Relaxed point defects in SrPbFSeI (P4/nmm)

Each is one defect in a periodic cell, named by the atoms that it adds and removes. Nearby atoms may have rearranged, and its site needn't be the most stable one. Unless it was free, the lattice is the bulk crystal's, which may come from another functional.

One interstitial H atom (F10HI10Pb10Se10Sr10, charge +1), loosely relaxed in r2SCAN:
51
Lattice="-4.3312 -8.6625 0 -8.6625 4.3312 0 4.3312 0 -16.0157" pbc="T T T"
Sr -7.576 -3.252 -14.766
Sr -3.248 -3.246 -14.709
Sr 1.079 -3.242 -14.717
Sr -3.253 1.08 -14.717
Sr 1.085 1.086 -14.716
I -5.428 -5.403 -13.125
I -1.077 -5.421 -13.145
I -5.434 -1.09 -13.135
I -1.085 -1.077 -13.134
I -5.398 3.259 -13.124
H -7.518 -3.348 -11.019
Se -3.252 -7.583 -9.503
Se -7.595 -3.237 -9.547
Se -3.261 -3.238 -9.501
Se -7.581 1.086 -9.509
Se -3.251 1.099 -9.498
Pb -5.347 -5.479 -9.386
Pb -1.159 -5.336 -9.434
Pb -1.088 -1.082 -9.404
Pb -5.36 -1.011 -9.398
Pb -5.473 3.184 -9.39
Pb -3.229 -7.595 -6.6
Se -1.039 -5.448 -6.569
Pb -3.242 -3.237 -6.602
Pb -7.592 1.07 -6.61
Pb -3.229 1.072 -6.597
Se -5.444 -5.393 -6.521
Se -5.425 -1.126 -6.533
Se -1.077 -1.085 -6.507
Se -5.405 3.282 -6.516
Pb -7.563 -3.27 -6.24
I -3.227 -7.579 -2.897
I -7.575 -3.248 -2.9
I -3.259 -3.243 -2.91
I -7.578 1.065 -2.911
I -3.247 1.089 -2.906
Sr -9.75 -5.428 -1.307
Sr -5.409 -5.421 -1.306
Sr -9.751 -1.068 -1.306
Sr -5.404 -1.073 -1.294
Sr -1.086 -1.087 -1.323
F -5.417 -7.582 -0.019
F -7.581 -5.405 -0.014
F -3.249 -5.408 -0.014
F -9.726 -3.248 -0.031
F -5.425 -3.248 -0.017
F -7.583 -1.092 -0.014
F -3.245 -1.079 -0.003
F -9.75 1.087 -0.005
F -5.413 1.086 0
F -7.582 3.238 -0.017

One interstitial H atom (F10HI10Pb10Se10Sr10, charge -1), loosely relaxed in r2SCAN:
51
Lattice="-4.3312 -8.6625 0 -8.6625 4.3312 0 4.3312 0 -16.0157" pbc="T T T"
F -5.436 1.065 -15.993
Sr -7.432 -3.213 -14.88
Sr -3.44 -3.229 -14.879
H -5.431 -1.876 -14.927
Sr 1.072 1.102 -14.778
Sr 1.066 -3.264 -14.694
Sr -3.288 1.061 -14.701
I -1.135 -5.361 -13.19
I -5.375 3.503 -13.21
I -5.43 -5.38 -13.138
I -1.11 -1.082 -13.143
I -5.451 -0.355 -12.559
Se -3.23 -7.548 -9.491
Se -7.561 -3.215 -9.48
Se -3.238 -3.207 -9.466
Pb -5.396 -5.372 -9.351
Pb -1.068 -5.375 -9.387
Se -7.573 1.126 -9.409
Se -3.217 1.125 -9.419
Pb -5.392 3.274 -9.38
Pb -1.069 -1.053 -9.348
Pb -5.398 -1.035 -9.276
Pb -3.227 -7.544 -6.61
Pb -7.554 -3.197 -6.603
Pb -3.238 -3.197 -6.583
Pb -7.556 1.111 -6.567
Pb -3.229 1.11 -6.574
Se -5.394 -5.367 -6.464
Se -1.064 -5.378 -6.495
Se -1.063 -1.042 -6.46
Se -5.395 3.294 -6.486
Se -5.397 -1.039 -6.323
I -3.318 -7.612 -2.952
I -7.553 -3.286 -2.961
I -3.217 -3.291 -2.889
I -7.672 0.977 -2.928
I -3.233 0.975 -2.949
Sr -9.785 -5.626 -1.554
Sr -5.457 -5.412 -1.351
Sr -5.404 -1.137 -1.343
Sr -1.081 -1.12 -1.284
Sr -9.77 -1.189 -1.184
F -9.762 -3.62 -0.424
F -5.422 -7.573 -0.094
F -7.622 -5.48 -0.116
F -3.363 -5.372 -0.072
F -5.456 -3.251 -0.053
F -7.506 -1.058 -0.073
F -5.421 1.036 -0.068
F -7.581 3.159 -0.08
F -3.258 -1.101 -0.023

One interstitial H atom (F10HI10Pb10Se10Sr10, atomic moments summing to 0.4 μB), loosely relaxed in r2SCAN:
51
Lattice="-4.3312 -8.6625 0 -8.6625 4.3312 0 4.3312 0 -16.0157" pbc="T T T"
F -1.066 -7.583 -15.992
F -3.239 -5.423 -16.004
F 1.092 -5.424 -15.989
F -5.419 -3.25 -15.983
F -1.066 -3.247 -16.008
F -3.235 -1.078 -16.005
F 1.089 -1.088 -16.013
F -5.402 1.081 -16.011
F -3.241 3.252 -15.989
Sr 1.093 -3.252 -14.71
Sr -3.239 -3.249 -14.719
Sr -3.236 1.084 -14.708
Sr 1.093 1.077 -14.71
Sr -7.574 -3.25 -14.623
I -5.377 -5.443 -13.137
I -1.104 -5.384 -13.128
I -5.375 -1.057 -13.14
I -1.071 -1.086 -13.136
I -5.439 3.223 -13.137
H -7.581 -3.249 -11.57
Se -7.588 -3.248 -10.033
Se -3.259 -7.584 -9.558
Se -3.245 -3.24 -9.562
Se -7.593 1.088 -9.562
Se -3.25 1.083 -9.561
Pb -5.379 -5.447 -9.42
Pb -1.128 -5.379 -9.415
Pb -1.091 -1.08 -9.412
Pb -5.388 -1.048 -9.429
Pb -5.452 3.219 -9.429
Pb -3.237 -7.575 -6.657
Pb -7.58 -3.239 -6.71
Pb -3.258 -3.247 -6.655
Pb -7.581 1.074 -6.651
Pb -3.255 1.089 -6.656
Se -1.092 -5.409 -6.554
Se -5.399 -1.079 -6.568
Se -5.425 3.251 -6.569
Se -5.413 -5.419 -6.546
Se -1.08 -1.074 -6.546
I -3.239 -7.585 -2.885
I -7.572 -3.264 -2.851
I -3.233 -3.256 -2.886
I -7.569 1.081 -2.884
I -3.233 1.081 -2.888
Sr -9.742 -5.408 -1.279
Sr -5.399 -5.423 -1.279
Sr -9.74 -1.096 -1.28
Sr -5.407 -1.088 -1.305
Sr -1.065 -1.08 -1.282
F -5.404 1.077 0.002
